Relaxed point defects in SiTe2 (I213)

Each is one defect in a periodic cell, named by the atoms that it adds and removes. Nearby atoms may have rearranged, and its site needn't be the most stable one. Unless it was free, the lattice is the bulk crystal's, which may come from another functional.

One interstitial H atom (HSi18Te36, charge +1), loosely relaxed in HSE06:
55
Lattice="0 -11.4425 0 0 0 11.4425 -17.1638 -5.7213 5.7213" pbc="T T T"
Si -0.007 -8.582 0.276
Te -1.663 -4.276 1.373
Te -4.329 -7.401 1.477
Te -1.479 -10.083 1.669
Si -0.245 -5.723 2.855
Te -9.937 -4.415 4.088
Te -1.496 -1.451 4.05
Te -7.12 -13.176 4.275
Te -4.32 -4.08 4.258
Te -9.746 -10.013 4.357
Te -1.613 -7.187 4.355
Si -11.38 -14.319 5.448
Si -14.237 -5.403 5.612
Si -8.555 -11.738 5.745
Si -2.843 -5.48 5.728
Si -5.703 -2.891 5.992
H -16.482 -7.644 6.119
Te -7.375 -10.011 7.132
Te -4.006 -7.219 7.114
Te -12.857 -15.453 7.154
Te -10.046 -13.135 7.212
Te -1.38 -4.063 7.198
Te -15.338 -7.129 7.25
Te -15.682 -12.841 7.389
Te -4.238 -12.847 7.386
Te -7.157 -4.373 7.393
Si -5.961 -11.479 8.597
Si -5.434 -5.758 8.573
Si -16.989 -5.682 8.693
Te -4.234 -10.097 9.791
Te -15.676 -10.046 9.757
Te -7.153 -7.141 9.763
Te -15.383 -15.744 10.011
Te -10.054 -9.847 9.967
Te -12.742 -7.353 10.039
Te -1.405 -7.437 9.986
Te -4.023 -4.278 10.033
Te -7.352 -12.953 10.077
Si -17.16 -8.615 11.194
Si -5.698 -8.605 11.182
Si -8.542 -11.216 11.441
Si -2.868 -6.002 11.437
Si -14.26 -6.006 11.496
Si -11.386 -8.646 11.717
Te -9.745 -12.925 12.833
Te -13.129 -15.695 12.89
Te -7.121 -9.753 12.902
Te -15.812 -7.374 12.909
Te -9.942 -7.128 13.106
Te -12.878 -10.057 13.152
Si -11.142 -11.463 14.308
Si -11.666 -5.743 14.29
Te -12.859 -12.872 15.48
Te -15.894 -15.591 15.687
Te -13.103 -7.219 15.76

One interstitial H atom (HSi18Te36, atomic moments summing to 0.6 μB), relaxed in HSE06:
55
Lattice="0 -11.4425 0 0 0 11.4425 -17.1638 -5.7213 5.7213" pbc="T T T"
Si -0.086 -8.481 0.094
Te -1.528 -10.016 1.375
Te -4.203 -7.477 1.457
Te -1.748 -4.215 1.463
Si -0.305 -5.737 2.852
Te -1.42 -1.407 4.011
Te -10 -4.347 4.159
Te -7.177 -13.164 4.325
Te -1.709 -7.219 4.323
Te -4.384 -4.061 4.257
Te -9.713 -9.946 4.384
Si -11.489 -14.266 5.486
Si -14.444 -5.238 5.519
Si -0.043 -2.918 5.478
Si -2.893 -5.48 5.703
Si -8.612 -11.717 5.787
Si -5.753 -2.902 6.019
Te -16.31 -6.663 6.487
Te -13.012 -15.408 7.142
Te -4.121 -7.177 7.084
Te -10.148 -13.073 7.249
Te -7.403 -10.002 7.165
Te -1.454 -4.065 7.201
Te -15.777 -12.761 7.275
Te -4.268 -12.856 7.388
Te -7.222 -4.338 7.456
Si -5.969 -11.471 8.606
Si -5.474 -5.719 8.608
Si -16.343 -6.372 8.97
H -15.42 -7.405 9.513
Te -4.214 -10.153 9.818
Te -7.139 -7.164 9.802
Te -1.381 -7.154 9.846
Te -15.745 -10.204 9.887
Te -15.423 -15.742 9.978
Te -10.049 -9.798 10.02
Te -7.379 -12.919 10.099
Te -12.653 -7.268 10.061
Te -4.153 -4.23 10.132
Si -5.65 -8.628 11.189
Si -2.852 -5.93 11.434
Si -8.539 -11.177 11.482
Si -14.23 -5.929 11.487
Si -11.361 -8.561 11.765
Te -13.078 -15.66 12.906
Te -9.752 -12.872 12.879
Te -7.081 -9.738 12.929
Te -15.782 -7.381 12.865
Te -12.871 -9.978 13.176
Te -9.931 -7.092 13.221
Si -11.137 -11.376 14.338
Si -11.701 -5.722 14.369
Te -15.777 -15.185 15.449
Te -12.882 -12.764 15.481
Te -13.225 -7.109 15.813

One interstitial H atom (HSi18Te36, charge -1), relaxed in HSE06:
55
Lattice="0 -11.4425 0 0 0 11.4425 -17.1638 -5.7213 5.7213" pbc="T T T"
Te -1.739 -4.234 1.405
Te -4.381 -7.386 1.487
Te -1.23 -10.108 1.779
Si -0.28 -5.697 2.838
Te -1.637 -1.345 4.017
Te -9.957 -4.322 4.062
Te -4.406 -4.12 4.247
Te -7.114 -13.133 4.278
Te -9.735 -9.967 4.333
Te -1.707 -7.212 4.258
Si -11.452 -14.297 5.448
Si -0.103 -2.735 5.415
Si -8.584 -11.711 5.729
Si -2.842 -5.474 5.687
Si -14.352 -5.434 5.657
Si -17.152 -14.322 6.022
Si -5.724 -2.891 5.99
Te -15.479 -7.224 6.958
Te -12.877 -15.471 7.139
Te -7.383 -9.992 7.11
Te -4.039 -7.188 7.088
Te -1.392 -4.062 7.147
Te -10.094 -13.088 7.186
Te -15.699 -12.676 7.276
Te -4.254 -12.848 7.389
Te -7.188 -4.332 7.432
Si -5.97 -11.456 8.585
Si -5.442 -5.735 8.57
Si -16.643 -6.033 8.893
Te -7.167 -7.159 9.709
Te -4.239 -10.1 9.8
Te -15.788 -9.989 9.776
H -15.898 -7.025 9.806
Te -15.433 -15.591 10.042
Te -10.102 -9.762 9.954
Te -12.895 -7.385 10.019
Te -1.427 -7.426 10.027
Te -7.416 -12.895 10.055
Te -4.086 -4.278 10.086
Si -5.702 -8.581 11.169
Si -8.61 -11.158 11.418
Si -2.88 -5.994 11.471
Si -14.333 -5.884 11.455
Si -11.451 -8.548 11.699
Te -13.043 -15.659 12.818
Te -9.769 -12.88 12.831
Te -7.134 -9.748 12.867
Te -15.899 -7.254 12.885
Te -12.898 -10.027 13.116
Te -9.955 -7.088 13.092
Si -11.173 -11.408 14.303
Si -11.677 -5.695 14.288
Te -12.891 -12.802 15.476
Te -15.756 -15.386 15.645
Te -13.098 -7.143 15.746
